Relaxed structures: I-42m Zr3GeO8(101) on P63mc ZnO(11-20)

2 cells of Zr3GeO8(101) on 2 of ZnO(11-20), with [010] along [0001]; the film is strained by +3.9% and −3.4% in the plane and +0.2% along its normal. The learned potential PET-MAD placed the film on the substrate, for up to three pairs of terminations. DFT then relaxed up to 6 Å on each side of the interface, with the rest of the substrate held and the rest of the film rigid, and the same atoms of each slab alone.

The interface (8 Ge, 120 O, 56 Zn and 24 Zr atoms), relaxed in r2SCAN+rVV10:
208
Lattice="5.2019 0 0 0 11.1961 0 0 0 53.76" pbc="T T F"
O 3.242 0.98 6.9
O 0.642 4.628 6.903
O 3.242 6.578 6.9
O 0.642 10.227 6.903
Zn 5.065 0.711 7.146
Zn 2.465 4.895 7.148
Zn 5.065 6.309 7.146
Zn 2.465 10.493 7.148
O 0.631 1.843 8.522
Zn 2.601 1.911 8.471
Zn 0 3.692 8.469
O 3.232 3.761 8.521
O 0.631 7.442 8.522
Zn 2.601 7.509 8.471
Zn 0 9.29 8.469
O 3.232 9.359 8.521
O 3.218 0.95 10.118
O 0.618 4.651 10.119
O 3.218 6.548 10.118
O 0.618 10.249 10.119
Zn 5.193 0.916 10.152
Zn 2.592 4.683 10.154
Zn 5.193 6.514 10.152
Zn 2.592 10.281 10.154
O 0.627 1.866 11.741
Zn 2.603 1.866 11.741
Zn 0.002 3.732 11.741
O 3.228 3.732 11.741
O 0.627 7.464 11.741
Zn 2.603 7.464 11.741
Zn 0.002 9.33 11.741
O 3.228 9.33 11.741
Zn 0.002 0.933 13.357
O 3.228 0.933 13.357
O 0.627 4.665 13.357
Zn 2.603 4.665 13.357
Zn 0.002 6.531 13.357
O 3.228 6.531 13.357
O 0.627 10.263 13.357
Zn 2.603 10.263 13.357
O 0.627 1.866 14.973
Zn 2.603 1.866 14.973
Zn 0.002 3.732 14.973
O 3.228 3.732 14.973
O 0.627 7.464 14.973
Zn 2.603 7.464 14.973
Zn 0.002 9.33 14.973
O 3.228 9.33 14.973
Zn 0.002 0.933 16.589
O 3.228 0.933 16.589
O 0.627 4.665 16.589
Zn 2.603 4.665 16.589
Zn 0.002 6.531 16.589
O 3.228 6.531 16.589
O 0.627 10.263 16.589
Zn 2.603 10.263 16.589
O 0.627 1.866 18.205
Zn 2.603 1.866 18.205
Zn 0.002 3.732 18.205
O 3.228 3.732 18.205
O 0.627 7.464 18.205
Zn 2.603 7.464 18.205
Zn 0.002 9.33 18.205
O 3.228 9.33 18.205
Zn 0.002 0.933 19.821
O 3.228 0.933 19.821
O 0.627 4.665 19.821
Zn 2.603 4.665 19.821
Zn 0.002 6.531 19.821
O 3.228 6.531 19.821
O 0.627 10.263 19.821
Zn 2.603 10.263 19.821
O 0.627 1.866 21.437
Zn 2.603 1.866 21.437
Zn 0.002 3.732 21.437
O 3.228 3.732 21.437
O 0.627 7.464 21.437
Zn 2.603 7.464 21.437
Zn 0.002 9.33 21.437
O 3.228 9.33 21.437
O 3.18 0.886 23.021
Zn 5.152 0.924 23.037
Zn 2.625 4.642 23.047
O 3.286 6.486 22.993
Zn 2.533 10.228 23.034
O 0.653 4.636 23.091
Zn 0.057 6.512 23.067
O 0.561 10.248 23.081
Zn 2.476 1.81 24.585
O 3.304 3.598 24.565
Zn 2.71 7.409 24.601
O 0.499 1.807 24.718
O 0.736 7.502 24.652
O 3.121 9.298 24.65
Zn 5.088 9.321 24.712
Zn 0.083 3.724 24.766
O 3.634 6.367 26.038
O 2.831 0.787 26.214
Zn 4.792 0.841 26.204
Zn 2.869 4.555 26.166
Zn 2.161 10.118 26.177
O 0.872 4.626 26.334
Zn 0.426 6.493 26.27
O 0.237 10.218 26.385
Zn 1.783 1.763 27.536
Zn 3.39 7.433 27.593
O 2.849 3.408 27.774
O 2.72 9.22 27.817
O 5.125 1.694 27.979
O 1.546 6.834 28.023
Zn 1.485 4.871 28.392
Zn 3.855 10.611 28.582
O 4.55 7.096 29.144
O 2.632 0.936 29.182
Zr 4.038 2.789 29.345
Zr 1.279 8.368 29.452
O 0.285 10.327 29.614
O 0.356 4.089 29.765
O 2.931 4.788 29.917
O 2.631 9.787 30.233
Ge 1.464 0.3 30.421
Ge 3.848 6.161 30.473
O 0.308 1.665 30.862
O 2.57 7.331 30.954
O 2.999 2.582 31.166
O 0.247 8.251 31.25
Zr 1.339 3.699 31.538
Zr 3.816 9.352 31.782
O 4.882 5.804 31.863
O 2.3 0.213 32.03
O 4.919 10.857 32.514
O 2.253 5.221 32.552
Zr 3.91 1.512 32.748
Zr 1.222 7.084 32.778
O 4.971 3.371 32.88
O 2.278 8.922 33.025
O 2.445 2.905 33.684
O 4.964 8.533 33.677
Zr 3.83 4.824 33.86
Zr 1.262 10.477 33.895
O 2.938 0.423 34.387
O 0.255 1.238 34.419
O 0.277 6.021 34.375
O 2.846 6.814 34.425
Ge 1.334 2.49 35.035
Ge 3.935 8.088 35.035
O 0.241 3.762 35.627
O 2.842 9.36 35.627
O 2.908 4.579 35.696
O 0.307 10.177 35.696
Zr 3.865 0.173 36.173
Zr 1.264 5.771 36.173
O 2.399 2.115 36.414
O 5 7.713 36.414
O 4.915 1.676 37.106
O 2.314 7.274 37.106
Zr 3.908 3.538 37.3
Zr 1.307 9.136 37.3
O 4.918 5.397 37.494
O 2.317 10.995 37.494
O 2.405 4.962 38.189
O 5.006 10.56 38.189
Zr 1.264 1.3 38.422
Zr 3.865 6.898 38.422
O 2.907 2.497 38.903
O 0.306 8.095 38.903
O 0.239 3.313 38.969
O 2.84 8.911 38.969
Ge 1.334 4.581 39.563
Ge 3.935 10.179 39.563
O 2.842 0.254 40.155
O 0.307 1.071 40.224
O 0.241 5.852 40.155
O 2.908 6.669 40.224
Zr 3.865 2.264 40.702
Zr 1.264 7.862 40.702
O 2.399 4.205 40.942
O 5 9.803 40.942
O 4.92 3.745 41.631
O 2.319 9.343 41.631
Zr 1.329 0.01 41.819
Zr 3.929 5.608 41.819
O 2.317 1.879 41.982
O 4.918 7.477 41.982
O 5.088 1.458 42.743
O 2.487 7.056 42.743
Zr 1.254 3.361 42.953
Zr 3.855 8.96 42.953
O 2.919 4.532 43.458
O 0.312 5.334 43.451
O 0.318 10.13 43.458
O 2.913 10.932 43.451
Ge 4.077 0.9 44.08
Ge 1.476 6.498 44.08
O 2.906 2.187 44.529
O 0.305 7.785 44.529
O 0.376 3.176 44.901
O 2.977 8.774 44.901
O 5.154 0.584 45.434
Zr 3.819 4.34 45.361
O 2.553 6.182 45.434
Zr 1.218 9.938 45.361
Zr 1.63 1.957 46.074
Zr 4.231 7.555 46.074
O 2.261 0.127 46.382
O 4.862 5.725 46.382
O 2.78 3.416 46.794
O 0.179 9.015 46.794

The strained slab of I-42m Zr3GeO8(101) alone (8 Ge, 64 O and 24 Zr atoms), relaxed in r2SCAN+rVV10:
96
Lattice="5.2019 0 0 0 11.1961 0 0 0 32" pbc="T T F"
O 2.364 1.167 7.157
O 4.965 6.766 7.157
Zr 3.73 2.657 7.695
O 3.009 4.561 7.722
Zr 1.129 8.255 7.695
O 0.407 10.159 7.722
O 0.282 3.685 7.806
O 2.883 9.284 7.806
Ge 1.34 0.339 8.324
Ge 3.941 5.937 8.324
O 0.016 1.449 8.94
O 2.618 7.048 8.94
O 2.797 2.488 9.392
O 0.196 8.086 9.392
Zr 1.043 3.603 9.599
Zr 3.644 9.201 9.598
O 4.923 5.518 9.785
O 2.321 11.116 9.786
O 2.204 5.003 10.584
O 4.804 10.601 10.585
Zr 3.771 1.233 10.853
Zr 1.17 6.831 10.853
O 4.825 3.111 10.99
O 2.225 8.709 10.99
O 2.34 2.655 11.815
O 4.941 8.253 11.815
Zr 3.677 4.554 11.945
Zr 1.076 10.152 11.945
O 2.769 0.134 12.405
O 0.169 5.732 12.405
O 0.109 0.975 12.492
O 2.71 6.573 12.492
Ge 1.196 2.236 13.101
Ge 3.797 7.834 13.101
O 0.103 3.507 13.693
O 2.704 9.106 13.693
O 2.77 4.325 13.762
O 0.169 9.923 13.762
Zr 1.127 5.517 14.239
Zr 3.728 11.116 14.239
O 2.261 1.86 14.48
O 4.862 7.458 14.48
O 4.777 1.422 15.171
O 2.176 7.02 15.171
Zr 3.77 3.283 15.366
Zr 1.169 8.882 15.366
O 4.781 5.143 15.56
O 2.18 10.741 15.56
O 2.267 4.708 16.255
O 4.868 10.306 16.255
Zr 1.127 1.046 16.488
Zr 3.728 6.644 16.488
O 2.769 2.243 16.969
O 0.102 3.058 17.035
O 0.168 7.84 16.969
O 2.703 8.656 17.035
Ge 1.196 4.327 17.629
Ge 3.797 9.925 17.629
O 2.704 0 18.221
O 0.103 5.598 18.221
O 0.169 0.817 18.29
O 2.77 6.415 18.29
Zr 3.728 2.01 18.767
Zr 1.127 7.608 18.767
O 2.261 3.951 19.008
O 4.862 9.549 19.008
O 4.782 3.491 19.697
O 2.181 9.089 19.697
Zr 3.792 5.353 19.885
Zr 1.191 10.952 19.885
O 2.179 1.625 20.048
O 4.78 7.223 20.048
O 4.95 1.204 20.809
O 2.349 6.802 20.809
Zr 1.116 3.107 21.019
Zr 3.717 8.706 21.019
O 2.781 4.278 21.524
O 0.175 5.08 21.517
O 0.18 9.876 21.524
O 2.776 10.678 21.517
Ge 3.939 0.646 22.146
Ge 1.338 6.244 22.146
O 2.769 1.933 22.595
O 0.168 7.531 22.595
O 0.238 2.922 22.967
O 2.839 8.52 22.967
Zr 3.681 4.085 23.427
Zr 1.08 9.684 23.427
O 5.016 0.33 23.5
O 2.415 5.928 23.5
Zr 1.493 1.703 24.14
Zr 4.094 7.301 24.14
O 4.724 5.471 24.448
O 2.123 11.069 24.448
O 2.642 3.162 24.86
O 0.041 8.761 24.86

The interface (8 Ge, 120 O, 56 Zn and 24 Zr atoms), relaxed in r2SCAN+rVV10:
208
Lattice="5.2019 0 0 0 11.1961 0 0 0 53.76" pbc="T T F"
O 3.242 0.98 6.858
O 0.642 4.628 6.861
O 3.242 6.578 6.858
O 0.642 10.227 6.861
Zn 5.065 0.711 7.104
Zn 2.465 4.895 7.106
Zn 5.065 6.309 7.104
Zn 2.465 10.493 7.106
Zn 2.601 1.911 8.429
Zn 0 3.692 8.427
Zn 2.601 7.509 8.429
Zn 0 9.29 8.427
O 0.631 1.843 8.48
O 3.232 3.761 8.479
O 0.631 7.442 8.48
O 3.232 9.359 8.479
O 3.218 0.95 10.076
Zn 5.193 0.916 10.11
O 0.618 4.651 10.077
Zn 2.592 4.683 10.111
O 3.218 6.548 10.076
Zn 5.193 6.514 10.11
O 0.618 10.249 10.077
Zn 2.592 10.281 10.111
O 0.627 1.866 11.699
Zn 2.603 1.866 11.699
Zn 0.002 3.732 11.699
O 3.228 3.732 11.699
O 0.627 7.464 11.699
Zn 2.603 7.464 11.699
Zn 0.002 9.33 11.699
O 3.228 9.33 11.699
Zn 0.002 0.933 13.315
O 3.228 0.933 13.315
O 0.627 4.665 13.315
Zn 2.603 4.665 13.315
Zn 0.002 6.531 13.315
O 3.228 6.531 13.315
O 0.627 10.263 13.315
Zn 2.603 10.263 13.315
O 0.627 1.866 14.931
Zn 2.603 1.866 14.931
Zn 0.002 3.732 14.931
O 3.228 3.732 14.931
O 0.627 7.464 14.931
Zn 2.603 7.464 14.931
Zn 0.002 9.33 14.931
O 3.228 9.33 14.931
Zn 0.002 0.933 16.547
O 3.228 0.933 16.547
O 0.627 4.665 16.547
Zn 2.603 4.665 16.547
Zn 0.002 6.531 16.547
O 3.228 6.531 16.547
O 0.627 10.263 16.547
Zn 2.603 10.263 16.547
O 0.627 1.866 18.163
Zn 2.603 1.866 18.163
Zn 0.002 3.732 18.163
O 3.228 3.732 18.163
O 0.627 7.464 18.163
Zn 2.603 7.464 18.163
Zn 0.002 9.33 18.163
O 3.228 9.33 18.163
Zn 0.002 0.933 19.779
O 3.228 0.933 19.779
O 0.627 4.665 19.779
Zn 2.603 4.665 19.779
Zn 0.002 6.531 19.779
O 3.228 6.531 19.779
O 0.627 10.263 19.779
Zn 2.603 10.263 19.779
O 0.627 1.866 21.395
Zn 2.603 1.866 21.395
Zn 0.002 3.732 21.395
O 3.228 3.732 21.395
O 0.627 7.464 21.395
Zn 2.603 7.464 21.395
Zn 0.002 9.33 21.395
O 3.228 9.33 21.395
Zn 0.032 0.904 22.982
O 3.27 0.924 22.963
O 0.619 4.652 23.008
Zn 2.595 4.682 23.039
Zn 5.189 6.506 22.99
O 0.673 10.246 22.98
Zn 2.642 10.258 23.022
O 3.21 6.557 23.062
O 0.727 1.918 24.489
Zn 2.673 1.987 24.487
Zn 0.059 9.221 24.526
Zn 5.185 3.733 24.64
O 0.624 7.35 24.646
O 3.304 9.312 24.622
Zn 2.595 7.474 24.716
O 3.185 3.884 24.781
O 3.546 1.011 25.967
Zn 0.279 0.831 26.082
O 0.844 10.135 26.052
Zn 5.099 6.427 26.236
Zn 2.784 10.405 26.182
O 0.499 4.572 26.295
Zn 2.461 4.894 26.413
O 3.158 6.751 26.507
Zn 2.989 2.272 27.32
O 1.245 1.492 27.564
Zn 0.158 9.351 27.668
O 0.623 7.338 27.807
Zn 0.475 3.189 27.965
O 3.481 9.783 27.958
Zn 2.623 7.965 28.065
O 2.37 3.998 28.203
O 3.92 1.875 29.001
O 4.795 4.412 29.133
O 1.16 10.191 29.096
Zr 2.817 0.21 29.509
Zr 0.541 6.132 29.547
O 1.952 7.823 29.955
O 1.732 1.866 30.244
Zr 3.141 3.592 30.171
O 4.496 7.589 30.208
O 2.151 5.391 30.581
O 4.48 11.069 30.722
Zr 0.483 9.246 30.752
O 4.614 5.342 31.455
O 1.931 10.739 31.496
Zr 3.056 6.998 31.638
Zr 0.436 1.413 31.711
O 3.985 2.619 31.92
O 1.426 3.382 32.259
O 1.444 8.242 32.309
O 4.074 9.003 32.296
Ge 0.384 4.691 32.789
Ge 3.013 10.298 32.869
O 4.085 0.417 33.386
O 1.478 5.949 33.386
O 1.412 1.183 33.482
O 3.966 6.792 33.528
Zr 3.046 2.423 33.873
Zr 0.399 7.925 34.014
O 4.457 4.276 34.113
O 1.956 9.958 34.248
O 1.986 3.865 34.889
O 4.587 9.463 34.889
Zr 0.391 0.129 35.083
Zr 2.992 5.727 35.083
O 4.583 1.988 35.277
O 1.982 7.587 35.277
O 1.895 1.554 35.972
O 4.495 7.152 35.972
Zr 0.434 3.49 36.205
Zr 3.035 9.088 36.205
O 3.993 4.686 36.687
O 1.392 10.284 36.687
O 1.459 5.502 36.752
O 4.06 11.1 36.752
Ge 2.965 1.172 37.346
Ge 0.364 6.77 37.346
O 4.058 2.443 37.938
O 1.457 8.041 37.938
O 1.391 3.26 38.008
O 3.992 8.858 38.008
Zr 3.035 4.453 38.485
Zr 0.434 10.051 38.485
O 1.901 0.796 38.725
O 4.502 6.394 38.725
O 4.587 0.357 39.417
O 1.986 5.955 39.417
Zr 0.391 2.219 39.611
Zr 2.992 7.817 39.611
O 4.583 4.079 39.805
O 1.982 9.677 39.805
O 1.895 3.644 40.501
O 4.495 9.242 40.501
Zr 0.434 5.58 40.733
Zr 3.035 11.178 40.733
O 1.392 1.178 41.215
O 3.993 6.776 41.215
O 4.06 1.994 41.281
O 1.459 7.592 41.281
Ge 2.957 3.252 41.89
Ge 0.356 8.851 41.89
O 3.988 4.561 42.432
O 1.387 10.159 42.432
O 1.316 5.349 42.621
O 3.917 10.947 42.621
Zr 0.36 0.953 42.929
Zr 2.961 6.551 42.929
O 1.912 2.804 43.256
O 4.513 8.402 43.256
O 4.539 2.42 43.892
O 1.938 8.018 43.892
Zr 0.378 4.178 44.247
Zr 2.979 9.776 44.247
O 1.797 0.49 44.41
O 4.398 6.088 44.41
Zr 2.898 2.169 45.349
Zr 0.297 7.767 45.349
O 4.413 0.341 45.423
O 1.812 5.939 45.423
O 1.336 3.276 45.672
O 3.937 8.874 45.672
O 3.922 3.965 45.825
O 1.321 9.563 45.825
Ge 0.837 0.055 45.993
Ge 3.438 5.653 45.993
O 1.928 1.017 46.905
O 4.529 6.615 46.905

The strained slab of I-42m Zr3GeO8(101) alone (8 Ge, 64 O and 24 Zr atoms), relaxed in r2SCAN+rVV10:
96
Lattice="5.2019 0 0 0 11.1961 0 0 0 32" pbc="T T F"
O 4.487 4.737 7.001
O 3.878 2.074 7.148
O 1.683 10.265 7.142
Zr 2.924 0.443 7.812
Zr 0.473 6.012 7.864
O 1.8 7.652 7.928
Zr 3.404 3.586 8.308
O 4.487 7.603 8.316
O 1.698 1.979 8.39
Zr 0.716 9.259 8.621
O 2.163 5.261 8.7
O 4.682 11.072 8.714
O 4.691 5.187 9.548
Zr 3.051 7.033 9.656
O 2.022 10.786 9.654
Zr 0.496 1.382 9.874
O 4.024 2.578 10.054
O 1.534 8.285 10.335
O 4.175 9.014 10.392
O 1.451 3.327 10.514
Ge 0.432 4.65 10.986
Ge 3.073 10.236 11.018
O 4.117 0.404 11.487
O 1.458 5.982 11.492
O 1.447 1.137 11.642
O 3.973 6.775 11.563
Zr 3.032 2.406 12.01
Zr 0.403 7.954 12.047
O 4.451 4.28 12.251
O 1.963 9.929 12.36
O 1.984 3.872 12.997
O 4.585 9.47 12.997
Zr 0.39 0.136 13.191
Zr 2.99 5.734 13.191
O 4.581 1.996 13.386
O 1.98 7.594 13.386
O 1.893 1.561 14.081
O 4.494 7.159 14.081
Zr 0.432 3.497 14.313
Zr 3.033 9.095 14.313
O 3.991 4.693 14.795
O 1.391 10.291 14.795
O 1.457 5.509 14.861
O 4.058 11.107 14.861
Ge 2.963 1.179 15.455
Ge 0.362 6.777 15.455
O 4.056 2.45 16.047
O 1.456 8.048 16.047
O 1.389 3.267 16.116
O 3.99 8.865 16.116
Zr 3.033 4.46 16.593
Zr 0.432 10.058 16.593
O 1.899 0.803 16.834
O 4.5 6.401 16.834
O 4.585 0.365 17.526
O 1.984 5.963 17.526
Zr 0.39 2.226 17.72
Zr 2.99 7.824 17.72
O 4.581 4.086 17.914
O 1.98 9.684 17.914
O 1.893 3.651 18.609
O 4.494 9.249 18.609
Zr 0.432 5.587 18.842
Zr 3.033 11.185 18.842
O 1.391 1.185 19.323
O 3.991 6.783 19.323
O 4.058 2.001 19.39
O 1.457 7.599 19.39
Ge 2.955 3.26 19.999
Ge 0.354 8.858 19.999
O 3.986 4.568 20.541
O 1.385 10.166 20.541
O 1.315 5.356 20.73
O 3.915 10.954 20.73
Zr 0.358 0.961 21.038
Zr 2.959 6.559 21.038
O 1.911 2.811 21.365
O 4.512 8.409 21.365
O 4.537 2.427 22
O 1.936 8.025 22
Zr 0.377 4.185 22.356
Zr 2.978 9.783 22.356
O 1.795 0.497 22.519
O 4.396 6.096 22.519
O 4.412 0.348 23.532
Zr 2.896 2.176 23.458
O 1.811 5.946 23.532
Zr 0.295 7.774 23.458
O 1.335 3.283 23.78
O 3.936 8.882 23.78
O 3.92 3.972 23.933
O 1.319 9.571 23.933
Ge 0.835 0.062 24.102
Ge 3.436 5.66 24.102
O 1.926 1.024 25.013
O 4.527 6.622 25.013

The interface (8 Ge, 120 O, 56 Zn and 24 Zr atoms), relaxed in r2SCAN+rVV10:
208
Lattice="5.2019 0 0 0 11.1961 0 0 0 53.76" pbc="T T F"
O 3.242 0.98 6.784
O 0.642 4.628 6.787
O 3.242 6.578 6.784
O 0.642 10.227 6.787
Zn 5.065 0.711 7.03
Zn 2.465 4.895 7.032
Zn 5.065 6.309 7.03
Zn 2.465 10.493 7.032
O 0.631 1.843 8.406
Zn 2.601 1.911 8.355
Zn 0 3.692 8.353
O 3.232 3.761 8.405
O 0.631 7.442 8.406
Zn 2.601 7.509 8.355
Zn 0 9.29 8.353
O 3.232 9.359 8.405
O 3.218 0.95 10.002
Zn 5.193 0.916 10.036
O 0.618 4.651 10.003
Zn 2.592 4.683 10.037
O 3.218 6.548 10.002
Zn 5.193 6.514 10.036
O 0.618 10.249 10.003
Zn 2.592 10.281 10.037
O 0.627 1.866 11.625
Zn 2.603 1.866 11.625
Zn 0.002 3.732 11.625
O 3.228 3.732 11.625
O 0.627 7.464 11.625
Zn 2.603 7.464 11.625
Zn 0.002 9.33 11.625
O 3.228 9.33 11.625
Zn 0.002 0.933 13.241
O 3.228 0.933 13.241
O 0.627 4.665 13.241
Zn 2.603 4.665 13.241
Zn 0.002 6.531 13.241
O 3.228 6.531 13.241
O 0.627 10.263 13.241
Zn 2.603 10.263 13.241
O 0.627 1.866 14.857
Zn 2.603 1.866 14.857
Zn 0.002 3.732 14.857
O 3.228 3.732 14.857
O 0.627 7.464 14.857
Zn 2.603 7.464 14.857
Zn 0.002 9.33 14.857
O 3.228 9.33 14.857
Zn 0.002 0.933 16.473
O 3.228 0.933 16.473
O 0.627 4.665 16.473
Zn 2.603 4.665 16.473
Zn 0.002 6.531 16.473
O 3.228 6.531 16.473
O 0.627 10.263 16.473
Zn 2.603 10.263 16.473
O 0.627 1.866 18.089
Zn 2.603 1.866 18.089
Zn 0.002 3.732 18.089
O 3.228 3.732 18.089
O 0.627 7.464 18.089
Zn 2.603 7.464 18.089
Zn 0.002 9.33 18.089
O 3.228 9.33 18.089
Zn 0.002 0.933 19.705
O 3.228 0.933 19.705
O 0.627 4.665 19.705
Zn 2.603 4.665 19.705
Zn 0.002 6.531 19.705
O 3.228 6.531 19.705
O 0.627 10.263 19.705
Zn 2.603 10.263 19.705
O 0.627 1.866 21.321
Zn 2.603 1.866 21.321
Zn 0.002 3.732 21.321
O 3.228 3.732 21.321
O 0.627 7.464 21.321
Zn 2.603 7.464 21.321
Zn 0.002 9.33 21.321
O 3.228 9.33 21.321
O 3.244 0.911 22.934
O 0.611 4.668 22.93
Zn 2.579 4.658 22.909
O 3.212 6.52 22.91
Zn 5.18 6.525 22.911
O 0.638 10.289 22.93
Zn 0.018 0.964 22.975
Zn 2.615 10.258 22.954
O 3.226 3.578 24.39
Zn 2.536 7.531 24.448
Zn 5.176 3.631 24.486
O 0.573 7.579 24.467
Zn 2.641 1.718 24.636
O 3.213 9.366 24.627
Zn 5.187 9.457 24.56
O 0.651 1.79 24.666
O 3.11 6.401 25.928
Zn 2.529 4.507 25.959
O 0.595 4.737 25.982
Zn 5.044 6.551 25.957
O 3.311 0.796 26.26
O 0.659 10.312 26.28
Zn 0.083 1.038 26.437
Zn 2.639 10.157 26.381
O 3.278 3.69 27.461
Zn 2.272 6.962 27.521
Zn 5.123 9.063 27.468
Zn 5.061 4.22 27.645
O 0.376 7.275 27.676
Zn 2.841 1.901 27.847
O 3.216 8.849 27.803
O 0.865 2.094 27.941
O 3.967 1.206 29.295
O 2.296 6.537 29.405
O 5.106 4.48 29.557
Zr 0.407 2.527 29.894
Zr 3.189 8.36 29.887
O 2.182 10.063 29.973
O 4.704 9.686 30.625
O 2.022 3.933 30.689
Zr 0.926 5.855 30.725
Zr 3.248 0.249 30.902
O 1.504 1.38 31.206
O 4.403 7.074 31.163
O 4.273 2.361 31.522
O 1.786 7.941 31.453
Ge 0.636 9.224 31.924
Ge 3.162 3.658 32.001
O 4.351 4.855 32.544
O 1.76 5.645 32.607
O 1.717 10.44 32.636
O 4.274 0.061 32.693
Zr 3.439 6.849 33.038
Zr 0.72 1.22 33.168
O 4.782 8.745 33.287
O 2.167 3.132 33.367
O 4.901 2.726 34.085
O 2.325 8.28 34.064
Zr 0.724 4.583 34.254
Zr 3.295 10.152 34.263
O 4.916 6.443 34.42
O 2.288 0.835 34.463
O 4.827 0.377 35.138
O 2.226 5.975 35.138
Zr 3.366 2.313 35.371
Zr 0.766 7.911 35.371
O 1.724 3.509 35.852
O 4.392 4.325 35.919
O 4.325 9.107 35.852
O 1.791 9.924 35.919
Ge 3.297 5.594 36.512
Ge 0.696 11.192 36.512
O 1.789 1.267 37.104
O 4.39 6.865 37.104
O 4.324 2.084 37.173
O 1.723 7.682 37.173
Zr 0.766 3.277 37.651
Zr 3.366 8.875 37.651
O 2.232 5.218 37.891
O 4.833 10.816 37.891
O 4.918 4.779 38.583
O 2.317 10.377 38.583
Zr 3.324 1.043 38.777
Zr 0.723 6.641 38.777
O 2.313 2.902 38.971
O 4.914 8.5 38.971
O 4.827 2.467 39.666
O 2.226 8.066 39.666
Zr 3.366 4.404 39.899
Zr 0.766 10.002 39.899
O 4.325 0.002 40.381
O 1.791 0.818 40.447
O 1.724 5.6 40.381
O 4.392 6.416 40.447
Ge 0.696 2.086 41.04
Ge 3.297 7.684 41.04
O 1.789 3.357 41.632
O 4.39 8.955 41.632
O 4.324 4.174 41.702
O 1.723 9.772 41.702
Zr 0.808 5.366 42.178
Zr 3.409 10.964 42.178
O 4.762 1.67 42.332
O 2.161 7.268 42.332
O 2.269 1.218 43.141
O 4.87 6.816 43.141
Zr 3.316 3.095 43.268
Zr 0.715 8.693 43.268
O 2.281 4.917 43.541
O 4.882 10.515 43.541
O 4.745 4.412 44.348
O 2.145 10.01 44.348
Zr 0.835 0.728 44.519
Zr 3.436 6.326 44.519
O 4.285 1.843 44.735
O 1.684 7.441 44.735
O 1.847 2.872 45.19
O 4.448 8.47 45.19
Ge 0.518 3.97 45.809
Ge 3.119 9.568 45.809
O 1.573 0.647 46.331
O 4.174 6.245 46.331
Zr 3.329 1.657 46.422
O 1.438 5.351 46.422
Zr 0.728 7.255 46.422
O 4.039 10.949 46.422
O 4.688 3.148 46.98
O 2.087 8.746 46.98

The strained slab of I-42m Zr3GeO8(101) alone (8 Ge, 64 O and 24 Zr atoms), relaxed in r2SCAN+rVV10:
96
Lattice="5.2019 0 0 0 11.1961 0 0 0 30.72" pbc="T T F"
O 4.443 1.166 6.517
O 1.842 6.764 6.517
O 4.974 4.45 6.932
O 2.373 10.048 6.932
Zr 0.407 2.622 7.221
Zr 3.008 8.22 7.221
Zr 3.418 0.235 7.943
O 2.09 4.001 7.868
Zr 0.817 5.833 7.944
O 4.691 9.599 7.868
O 1.661 1.408 8.404
O 4.261 7.006 8.404
O 4.349 2.397 8.784
O 1.748 7.995 8.784
Ge 3.165 3.676 9.221
Ge 0.564 9.274 9.221
O 4.319 0.046 9.847
O 4.322 4.849 9.848
O 1.718 5.644 9.847
O 1.721 10.448 9.849
Zr 0.778 1.222 10.343
Zr 3.379 6.82 10.343
O 2.154 3.127 10.564
O 4.755 8.725 10.563
O 4.917 2.7 11.322
O 2.317 8.299 11.322
Zr 0.703 4.572 11.485
Zr 3.304 10.17 11.485
O 2.307 0.84 11.677
O 4.908 6.438 11.677
O 4.829 0.379 12.369
O 2.228 5.977 12.369
Zr 3.368 2.315 12.601
Zr 0.767 7.913 12.601
O 1.725 3.511 13.083
O 4.393 4.327 13.149
O 4.326 9.109 13.083
O 1.792 9.925 13.149
Ge 3.298 5.595 13.742
Ge 0.697 11.193 13.742
O 1.79 1.268 14.335
O 4.391 6.866 14.335
O 4.325 2.086 14.404
O 1.724 7.684 14.404
Zr 0.767 3.278 14.881
Zr 3.368 8.876 14.881
O 2.234 5.219 15.121
O 4.835 10.818 15.121
O 4.92 4.781 15.813
O 2.319 10.379 15.813
Zr 3.325 1.044 16.007
Zr 0.724 6.643 16.007
O 2.315 2.904 16.202
O 4.916 8.502 16.202
O 4.829 2.469 16.897
O 2.228 8.067 16.897
Zr 3.368 4.405 17.13
Zr 0.767 10.003 17.13
O 4.326 0.003 17.611
O 1.725 5.601 17.611
O 1.792 0.819 17.677
O 4.393 6.418 17.677
Ge 0.697 2.088 18.271
Ge 3.298 7.686 18.271
O 1.79 3.359 18.863
O 4.325 4.176 18.932
O 4.391 8.957 18.863
O 1.724 9.774 18.932
Zr 0.81 5.368 19.408
Zr 3.411 10.966 19.408
O 4.764 1.672 19.562
O 2.163 7.27 19.562
O 2.271 1.22 20.371
O 4.872 6.818 20.371
Zr 3.318 3.097 20.498
Zr 0.717 8.695 20.498
O 2.283 4.919 20.772
O 4.884 10.517 20.772
O 4.747 4.414 21.578
O 2.146 10.012 21.578
Zr 0.837 0.73 21.75
Zr 3.438 6.328 21.75
O 4.287 1.844 21.966
O 1.686 7.442 21.966
O 1.848 2.874 22.42
O 4.449 8.472 22.42
Ge 0.52 3.971 23.039
Ge 3.121 9.569 23.039
O 1.574 0.649 23.562
O 4.175 6.247 23.562
Zr 3.331 1.659 23.652
O 1.44 5.353 23.653
Zr 0.73 7.257 23.652
O 4.041 10.951 23.653
O 4.689 3.15 24.21
O 2.088 8.748 24.21
